Relaxed crystal structures

BaNd2S4 (I-42d), relaxed in r2SCAN:
{"group": "I-42d", "cell": {"a": 8.858, "c": 8.852}, "sites": [["Ba", "4a", 0, 0, 0], ["Nd", "8d", 0.3797, 0.25, 0.125], ["S", "16e", 0.0763, 0.169, 0.315]]}

BaB2S4 (I422), relaxed in r2SCAN:
{"group": "I422", "cell": {"a": 7.608, "c": 5.218}, "sites": [["Ba", "2a", 0, 0, 0], ["B", "4c", 0, 0.5, 0], ["S", "8j", 0.1331, 0.6331, 0.25]]}

BaB2Se4 (I422), relaxed in r2SCAN:
{"group": "I422", "cell": {"a": 7.913, "c": 5.56}, "sites": [["Ba", "2a", 0, 0, 0], ["B", "4c", 0, 0.5, 0], ["Se", "8j", 0.1378, 0.6378, 0.25]]}

BaB2S4 (P4/nbm), relaxed in r2SCAN:
{"group": "P4/nbm", "origin": 1, "cell": {"a": 7.602, "c": 5.218}, "sites": [["Ba", "2a", 0, 0, 0], ["B", "2c", 0, 0.5, 0], ["B", "2d", 0, 0.5, 0.5], ["S", "8m", 0.1333, 0.6333, 0.2512]]}

Ba3SrB8S16 (P422), relaxed in r2SCAN:
{"group": "P422", "cell": {"a": 10.639, "c": 5.214}, "sites": [["Sr", "1a", 0, 0, 0], ["Ba", "1c", 0.5, 0.5, 0], ["Ba", "2f", 0.5, 0, 0.5], ["B", "4j", 0.2455, 0.2455, 0], ["B", "4k", 0.2448, 0.2448, 0.5], ["S", "8p", 0.1106, 0.2436, 0.2488], ["S", "8p", 0.3799, 0.2474, 0.2502]]}

Ba3YbB8S16 (P422), relaxed in r2SCAN:
{"group": "P422", "cell": {"a": 10.511, "c": 5.209}, "sites": [["Yb", "1a", 0, 0, 0], ["Ba", "1c", 0.5, 0.5, 0], ["Ba", "2f", 0.5, 0, 0.5], ["B", "4j", 0.2404, 0.2404, 0], ["B", "4k", 0.2391, 0.2391, 0.5], ["S", "8p", 0.1036, 0.2365, 0.2473], ["S", "8p", 0.3761, 0.2447, 0.2502]]}

Ba3SrB8S16 (P222), relaxed in r2SCAN:
{"group": "P222", "cell": {"a": 10.656, "b": 10.631, "c": 5.215}, "sites": [["Sr", "1a", 0, 0, 0], ["Ba", "1b", 0.5, 0, 0], ["Ba", "1g", 0, 0.5, 0.5], ["Ba", "1h", 0.5, 0.5, 0.5], ["B", "4u", 0.2454, 0.2475, 0.002], ["B", "4u", 0.2447, 0.2428, 0.5017], ["S", "4u", 0.1107, 0.2436, 0.2503], ["S", "4u", 0.3796, 0.2471, 0.2527], ["S", "4u", 0.2434, 0.1105, 0.7545], ["S", "4u", 0.2475, 0.38, 0.7495]]}
